Relaxed structures: YPt3P

In YPt3P, every Pt atom was replaced by Cu, Ag or Au. Each began in the structure of YPt3P, and the atoms and the lattice relaxed within its symmetry.

YPt3P (P4mm), relaxed in PBEsol (our DFT code):
{"group": "P4mm", "cell": {"a": 3.948, "c": 5.462}, "sites": [["P", "1b", 0.5, 0.5, 0.7514], ["Pt", "1b", 0.5, 0.5, 0.1589], ["Pt", "2c", 0, 0.5, 0.5154], ["Y", "1a", 0, 0, 0.9942]]}

YPt3P (P4mm), relaxed in mBEEF (VASP):
{"group": "P4mm", "cell": {"a": 3.94, "c": 5.43}, "sites": [["P", "1b", 0.5, 0.5, 0.7488], ["Pt", "1b", 0.5, 0.5, 0.1587], ["Pt", "2c", 0, 0.5, 0.5138], ["Y", "1a", 0, 0, 0.0001]]}

YPt3P (P4mm), relaxed in rSCAN (VASP):
{"group": "P4mm", "cell": {"a": 3.978, "c": 5.488}, "sites": [["P", "1b", 0.5, 0.5, 0.7497], ["Pt", "1b", 0.5, 0.5, 0.1564], ["Pt", "2c", 0, 0.5, 0.5165], ["Y", "1a", 0, 0, 0.9962]]}

YCu3P (P4mm), relaxed in PBEsol (our DFT code):
{"group": "P4mm", "cell": {"a": 3.81, "c": 5.119}, "sites": [["Cu", "1b", 0.5, 0.5, 0.202], ["Cu", "2c", 0, 0.5, 0.4977], ["P", "1b", 0.5, 0.5, 0.7631], ["Y", "1a", 0, 0, 0.9747]]}

YCu3P (P4mm), relaxed in mBEEF (VASP):
{"group": "P4mm", "cell": {"a": 3.868, "c": 5.102}, "sites": [["Cu", "1b", 0.5, 0.5, 0.209], ["Cu", "2c", 0, 0.5, 0.4941], ["P", "1b", 0.5, 0.5, 0.7621], ["Y", "1a", 0, 0, 0.976]]}

YCu3P (P4mm), relaxed in rSCAN (VASP):
{"group": "P4mm", "cell": {"a": 3.834, "c": 5.171}, "sites": [["Cu", "1b", 0.5, 0.5, 0.2038], ["Cu", "2c", 0, 0.5, 0.4959], ["P", "1b", 0.5, 0.5, 0.7647], ["Y", "1a", 0, 0, 0.975]]}

YAg3P (P4mm), relaxed in PBEsol (our DFT code):
{"group": "P4mm", "cell": {"a": 3.936, "c": 6.109}, "sites": [["Ag", "1b", 0.5, 0.5, 0.1917], ["Ag", "2c", 0, 0.5, 0.5048], ["P", "1b", 0.5, 0.5, 0.7958], ["Y", "1a", 0, 0, 0.9381]]}

YAg3P (P4mm), relaxed in mBEEF (VASP):
{"group": "P4mm", "cell": {"a": 3.951, "c": 6.324}, "sites": [["Ag", "1b", 0.5, 0.5, 0.1935], ["Ag", "2c", 0, 0.5, 0.5009], ["P", "1b", 0.5, 0.5, 0.8055], ["Y", "1a", 0, 0, 0.9346]]}

YAg3P (P4mm), relaxed in rSCAN (VASP):
{"group": "P4mm", "cell": {"a": 3.942, "c": 6.338}, "sites": [["Ag", "1b", 0.5, 0.5, 0.1942], ["Ag", "2c", 0, 0.5, 0.5008], ["P", "1b", 0.5, 0.5, 0.8052], ["Y", "1a", 0, 0, 0.9344]]}

YAu3P (P4mm), unstable to distortion according to a learned potential, relaxed in PBEsol (our DFT code):
{"group": "P4mm", "cell": {"a": 4.046, "c": 5.779}, "sites": [["Au", "1b", 0.5, 0.5, 0.1809], ["Au", "2c", 0, 0.5, 0.5111], ["P", "1b", 0.5, 0.5, 0.7779], ["Y", "1a", 0, 0, 0.9544]]}

YAu3P (P4mm), unstable to distortion according to a learned potential, relaxed in mBEEF (VASP) (doubtful: it relaxed to a cell whose proportions differ from the given one's by over 8%):
{"group": "P4mm", "cell": {"a": 4.101, "c": 5.622}, "sites": [["Au", "1b", 0.5, 0.5, 0.1781], ["Au", "2c", 0, 0.5, 0.5098], ["P", "1b", 0.5, 0.5, 0.7659], ["Y", "1a", 0, 0, 0.9717]]}

YAu3P (P4mm), unstable to distortion according to a learned potential, relaxed in rSCAN (VASP):
{"group": "P4mm", "cell": {"a": 4.018, "c": 6.07}, "sites": [["Au", "1b", 0.5, 0.5, 0.1855], ["Au", "2c", 0, 0.5, 0.5074], ["P", "1b", 0.5, 0.5, 0.7947], ["Y", "1a", 0, 0, 0.9404]]}

YAg3P (P4mm), held on the lattice of YPt3P, relaxed in r2SCAN (our DFT code):
{"group": "P4mm", "cell": {"a": 3.976, "c": 5.488}, "sites": [["Ag", "1b", 0.5, 0.5, 0.1911], ["Ag", "2c", 0, 0.5, 0.5035], ["P", "1b", 0.5, 0.5, 0.7786], ["Y", "1a", 0, 0, 0.9586]]}

YAg3P (P4mm), held on the lattice of YPt3P, relaxed in PBEsol (our DFT code):
{"group": "P4mm", "cell": {"a": 3.948, "c": 5.462}, "sites": [["Ag", "1b", 0.5, 0.5, 0.1895], ["Ag", "2c", 0, 0.5, 0.5056], ["P", "1b", 0.5, 0.5, 0.7767], ["Y", "1a", 0, 0, 0.9579]]}

YAg3P (P4mm), held on the lattice of YPt3P, relaxed in mBEEF (VASP):
{"group": "P4mm", "cell": {"a": 3.94, "c": 5.43}, "sites": [["Ag", "1b", 0.5, 0.5, 0.1892], ["Ag", "2c", 0, 0.5, 0.5046], ["P", "1b", 0.5, 0.5, 0.7757], ["Y", "1a", 0, 0, 0.9612]]}

YAg3P (P4mm), held on the lattice of YPt3P, relaxed in rSCAN (VASP):
{"group": "P4mm", "cell": {"a": 3.978, "c": 5.488}, "sites": [["Ag", "1b", 0.5, 0.5, 0.1911], ["Ag", "2c", 0, 0.5, 0.5039], ["P", "1b", 0.5, 0.5, 0.7785], ["Y", "1a", 0, 0, 0.958]]}
